Relaxed surfaces of ZnSe (P-3m1)

Miller indices refer to the conventional cell with roughly a = 15.9 Å, c = 6.5 Å. A slab's termination, or an adsorbate's site, needn't be the most stable one. Unless it was free, the lattice is the bulk crystal's, which may come from another functional.

A (10-10) slab (26 Se and 26 Zn atoms), relaxed in r2SCAN+rVV10:
52
Lattice="6.581 0 0 0 15.9234 0 0 0 25.39" pbc="T T F"
Se 1.374 5.989 6.734
Se 1.374 9.934 6.734
Zn 5.744 5.909 7.553
Zn 5.744 10.015 7.553
Se 4.661 3.851 8.01
Zn 2.052 7.962 7.976
Se 4.661 12.072 8.01
Se 4.583 7.962 8.1
Zn 2.431 4.572 8.292
Zn 2.431 11.352 8.292
Se 1.904 0 10.089
Se 1.326 4.016 10.349
Zn 5.416 4.076 10.286
Zn 5.416 11.847 10.286
Se 1.326 11.907 10.349
Se 1.298 7.962 10.351
Zn 5.413 7.962 10.435
Zn 4.101 0 10.861
Zn 1.173 1.8 11.504
Zn 2.121 5.974 11.536
Zn 2.121 9.95 11.536
Zn 1.173 14.124 11.504
Se 5.27 1.952 11.562
Se 4.579 5.976 11.588
Se 4.579 9.947 11.588
Se 5.27 13.972 11.562
Se 2.002 1.986 13.802
Se 1.311 6.01 13.828
Se 1.311 9.914 13.828
Se 2.002 13.938 13.802
Zn 4.46 1.988 13.854
Zn 5.408 6.162 13.886
Zn 5.408 9.761 13.886
Zn 4.46 13.936 13.854
Zn 2.48 7.962 14.529
Zn 1.168 0 14.955
Se 5.283 0 15.039
Se 5.255 3.946 15.041
Se 5.255 11.978 15.041
Zn 1.165 3.885 15.104
Zn 1.165 12.038 15.104
Se 4.677 7.962 15.301
Zn 4.15 3.39 17.098
Zn 4.15 12.533 17.098
Se 1.998 0 17.29
Zn 4.529 0 17.413
Se 1.92 4.111 17.38
Se 1.92 11.813 17.38
Zn 0.837 2.053 17.837
Zn 0.837 13.87 17.837
Se 5.207 1.972 18.656
Se 5.207 13.951 18.656

A (11-20) slab (52 Se and 52 Zn atoms), relaxed in r2SCAN+rVV10:
104
Lattice="6.581 0 0 0 27.5801 0 0 0 30.3185" pbc="T T F"
Se 5.22 9.087 7.028
Se 1.361 18.493 7.028
Se 1.933 11.576 7.067
Se 4.648 16.004 7.067
Zn 0.85 9.564 7.699
Zn 4.16 11.09 7.675
Zn 2.421 16.49 7.675
Zn 5.731 18.016 7.699
Se 5.215 5.663 8.985
Se 1.366 21.917 8.985
Zn 4.539 7.993 9.086
Zn 1.188 12.525 9.15
Zn 5.393 15.055 9.15
Zn 2.042 19.587 9.086
Se 2.007 8.054 9.195
Se 5.273 12.577 9.197
Se 1.308 15.003 9.197
Se 4.574 19.527 9.195
Zn 0.844 6 9.739
Zn 5.737 21.58 9.739
Zn 4.156 5.209 11.042
Zn 2.425 22.371 11.042
Se 5.29 9.173 11.148
Se 1.291 18.407 11.148
Se 1.926 4.445 11.162
Zn 1.176 9.218 11.217
Se 2.009 11.514 11.228
Zn 4.465 11.484 11.203
Zn 2.116 16.096 11.203
Se 4.572 16.066 11.228
Zn 5.405 18.362 11.217
Se 4.655 23.136 11.162
Zn 1.171 5.778 13.021
Zn 5.41 21.802 13.021
Se 5.26 5.752 13.101
Se 1.321 21.828 13.101
Zn 4.463 8.039 13.162
Se 2.007 8.073 13.209
Se 5.265 12.605 13.204
Se 1.316 14.975 13.204
Zn 2.118 19.541 13.162
Se 4.574 19.507 13.209
Zn 1.165 12.481 13.312
Zn 5.416 15.099 13.312
Zn 4.102 11.252 14.774
Zn 2.479 16.328 14.774
Se 4.677 2.147 14.878
Se 1.904 25.433 14.878
Se 5.272 9.211 15.13
Zn 1.175 9.378 15.11
Zn 5.406 18.202 15.11
Se 1.309 18.369 15.13
Zn 5.406 4.412 15.208
Se 1.309 4.579 15.188
Se 5.272 23.001 15.188
Zn 1.175 23.168 15.208
Se 1.904 11.643 15.441
Se 4.677 15.937 15.441
Zn 2.479 2.538 15.544
Zn 4.102 25.042 15.544
Zn 5.416 1.309 17.006
Zn 1.165 26.271 17.006
Se 1.316 1.185 17.115
Se 4.574 5.717 17.109
Se 2.007 21.863 17.109
Se 5.265 26.395 17.115
Zn 2.118 5.751 17.157
Se 1.321 8.038 17.218
Se 5.26 19.542 17.218
Zn 4.463 21.829 17.157
Zn 5.41 8.012 17.298
Zn 1.171 19.568 17.298
Zn 2.116 2.306 19.115
Se 4.572 2.276 19.091
Zn 5.405 4.572 19.101
Zn 1.176 23.008 19.101
Se 2.009 25.304 19.091
Zn 4.465 25.274 19.115
Se 1.291 4.617 19.17
Se 4.655 9.346 19.156
Se 1.926 18.235 19.156
Se 5.29 22.963 19.17
Zn 2.425 8.581 19.277
Zn 4.156 18.999 19.277
Zn 5.737 7.79 20.58
Zn 0.844 19.79 20.58
Se 1.308 1.213 21.122
Se 4.574 5.737 21.123
Se 2.007 21.844 21.123
Se 5.273 26.367 21.122
Zn 5.393 1.265 21.169
Zn 2.042 5.797 21.232
Zn 4.539 21.783 21.232
Zn 1.188 26.315 21.169
Se 1.366 8.127 21.333
Se 5.215 19.454 21.333
Zn 2.421 2.7 22.643
Zn 5.731 4.226 22.62
Zn 0.85 23.354 22.62
Zn 4.16 24.88 22.643
Se 4.648 2.214 23.252
Se 1.361 4.703 23.291
Se 5.22 22.877 23.291
Se 1.933 25.366 23.252

A (0001) slab (52 Se and 52 Zn atoms), relaxed in r2SCAN+rVV10:
104
Lattice="15.9234 0 0 -7.9617 13.79 0 0 0 24.83" pbc="T T F"
Se -1.93 5.76 6.956
Se 1.93 5.76 6.956
Se -3.938 9.239 6.956
Se 0 9.193 6.967
Se 3.938 9.239 6.956
Se -2.008 12.581 6.956
Se 2.008 12.581 6.956
Zn 5.828 0.993 7.686
Zn 10.095 0.993 7.686
Zn 3.774 4.551 7.686
Zn 12.149 4.551 7.686
Zn 5.908 8.246 7.686
Zn 10.016 8.246 7.686
Se 3.739 2.159 7.811
Se 7.962 2.226 7.823
Se 12.185 2.159 7.811
Zn 7.962 4.597 7.829
Se 5.909 5.782 7.823
Se 10.015 5.782 7.823
Zn -1.954 8.065 7.8
Zn 1.954 8.065 7.8
Se 7.962 9.473 7.811
Zn 0 11.45 7.8
Zn 0 5.163 8.22
Zn -3.491 11.209 8.22
Zn 3.491 11.209 8.22
Zn 4.343 2.507 10.047
Zn 11.581 2.507 10.047
Zn 7.962 8.776 10.047
Zn 7.962 2.285 10.33
Zn 5.96 5.752 10.33
Zn 9.963 5.752 10.33
Se -1.997 8.04 10.356
Se 1.997 8.04 10.356
Se 0 11.5 10.356
Se 0 4.367 10.456
Se -4.18 11.607 10.456
Se 4.18 11.607 10.456
Se 5.969 1.158 11.111
Se 9.954 1.158 11.111
Se 3.987 4.59 11.111
Se 7.962 4.597 11.149
Se 11.936 4.59 11.111
Se 5.98 8.042 11.111
Se 9.943 8.042 11.111
Zn 0 9.193 11.127
Zn -1.771 5.786 11.21
Zn 1.771 5.786 11.21
Zn -3.836 9.363 11.21
Zn 3.836 9.363 11.21
Zn -2.065 12.431 11.21
Zn 2.065 12.431 11.21
Zn 5.897 1.359 13.62
Zn 10.027 1.359 13.62
Zn 4.125 4.427 13.62
Zn 11.798 4.427 13.62
Zn 6.19 8.004 13.62
Zn 9.733 8.004 13.62
Zn 7.962 4.597 13.703
Se -1.982 5.748 13.719
Se 1.982 5.748 13.719
Se -3.974 9.2 13.719
Se 0 9.193 13.681
Se 3.974 9.2 13.719
Se -1.992 12.632 13.719
Se 1.992 12.632 13.719
Se 3.782 2.183 14.374
Se 12.141 2.183 14.374
Se 7.962 9.423 14.374
Se 7.962 2.29 14.474
Se 5.964 5.75 14.474
Se 9.959 5.75 14.474
Zn -2.002 8.038 14.5
Zn 2.002 8.038 14.5
Zn 0 11.505 14.5
Zn 0 5.014 14.783
Zn -3.619 11.283 14.783
Zn 3.619 11.283 14.783
Zn 4.471 2.581 16.61
Zn 11.452 2.581 16.61
Zn 7.962 8.627 16.61
Zn 7.962 2.34 17.03
Se 0 4.317 17.019
Zn 6.008 5.725 17.03
Zn 9.916 5.725 17.03
Se -2.053 8.008 17.007
Se 2.053 8.008 17.007
Zn 0 9.193 17.001
Se -4.223 11.632 17.019
Se 0 11.564 17.007
Se 4.223 11.632 17.019
Zn -2.054 5.544 17.144
Zn 2.054 5.544 17.144
Zn -4.187 9.239 17.144
Zn 4.187 9.239 17.144
Zn -2.133 12.797 17.144
Zn 2.133 12.797 17.144
Se 5.953 1.209 17.874
Se 9.97 1.209 17.874
Se 4.023 4.551 17.874
Se 7.962 4.597 17.863
Se 11.9 4.551 17.874
Se 6.032 8.03 17.874
Se 9.892 8.03 17.874

A (10-11) slab (52 Se and 52 Zn atoms), relaxed in r2SCAN+rVV10:
104
Lattice="15.9234 0 0 7.9617 15.2799 0 0 0 25.7398" pbc="T T F"
Se 11.988 14.46 6.828
Se 19.858 14.46 6.828
Se 15.923 14.811 6.984
Se 7.962 15.09 7.652
Zn 4.133 1.147 7.936
Zn 11.791 1.147 7.936
Zn 7.962 6.115 7.948
Zn 9.989 13.836 7.931
Zn 21.858 13.836 7.931
Se 5.711 6.193 8.016
Se 10.212 6.193 8.016
Zn 14.135 13.801 8.073
Zn 17.711 13.801 8.073
Se 14.015 11.389 8.342
Se 17.831 11.389 8.342
Se 7.962 2.816 8.907
Se 10.018 11.746 9.156
Se 21.829 11.746 9.156
Se 3.803 2.953 9.263
Se 12.12 2.953 9.263
Zn 5.989 4.089 9.394
Zn 9.934 4.089 9.394
Zn 12.191 10.601 9.538
Zn 19.655 10.601 9.538
Zn 7.962 10.655 9.627
Zn 15.923 11.399 9.766
Zn 15.923 0.117 9.996
Zn 5.802 7.369 10.163
Zn 10.121 7.369 10.163
Se 13.918 14.957 10.49
Se 17.928 14.957 10.49
Zn 7.962 1.1 10.598
Se 12.207 8.484 10.628
Se 19.64 8.484 10.628
Se 7.962 8.538 10.66
Zn 4.177 1.251 10.957
Zn 11.746 1.251 10.957
Se 9.969 15.194 11.234
Se 21.878 15.194 11.234
Zn 9.929 12.776 11.471
Zn 21.917 12.776 11.471
Se 5.965 5.289 11.603
Se 9.958 5.289 11.603
Se 15.923 11.655 12.124
Zn 14.167 13.276 12.207
Zn 17.68 13.276 12.207
Zn 11.5 9.634 12.535
Zn 20.347 9.634 12.535
Se 11.967 11.996 12.521
Se 19.88 11.996 12.521
Se 7.962 12.03 12.721
Zn 7.962 4.612 12.789
Se 7.962 2.143 13.018
Zn 7.962 9.56 12.951
Se 3.957 2.176 13.218
Se 11.967 2.176 13.218
Zn 4.424 4.538 13.205
Zn 11.5 4.538 13.205
Zn 1.757 0.896 13.533
Zn 14.167 0.896 13.533
Se 15.923 2.517 13.616
Se 5.965 8.883 14.137
Se 9.958 8.883 14.137
Zn 5.994 1.396 14.269
Zn 9.929 1.396 14.269
Se 13.916 14.258 14.506
Se 17.931 14.258 14.506
Zn 11.746 12.921 14.782
Zn 20.1 12.921 14.782
Se 7.962 5.634 15.08
Se 3.717 5.688 15.112
Se 12.207 5.688 15.112
Zn 7.962 13.072 15.142
Se 9.967 14.495 15.25
Se 21.88 14.495 15.25
Zn 5.802 6.803 15.577
Zn 10.121 6.803 15.577
Zn 15.923 14.055 15.744
Zn 15.923 2.773 15.974
Zn 7.962 3.517 16.113
Zn 3.732 3.571 16.201
Zn 12.191 3.571 16.201
Zn 5.989 10.083 16.346
Zn 9.934 10.083 16.346
Se 12.12 11.219 16.477
Se 19.727 11.219 16.477
Se 5.906 2.427 16.584
Se 10.018 2.427 16.584
Se 7.962 11.356 16.833
Se 1.908 2.783 17.398
Se 14.015 2.783 17.398
Zn 1.788 0.371 17.667
Zn 14.135 0.371 17.667
Se 5.711 7.979 17.724
Se 10.212 7.979 17.724
Zn 5.934 0.336 17.809
Zn 9.989 0.336 17.809
Zn 7.962 8.057 17.792
Zn 11.791 13.025 17.803
Zn 20.056 13.025 17.803
Se 15.923 14.362 18.088
Se 7.962 14.641 18.756
Se 11.897 14.991 18.912
Se 19.95 14.991 18.912
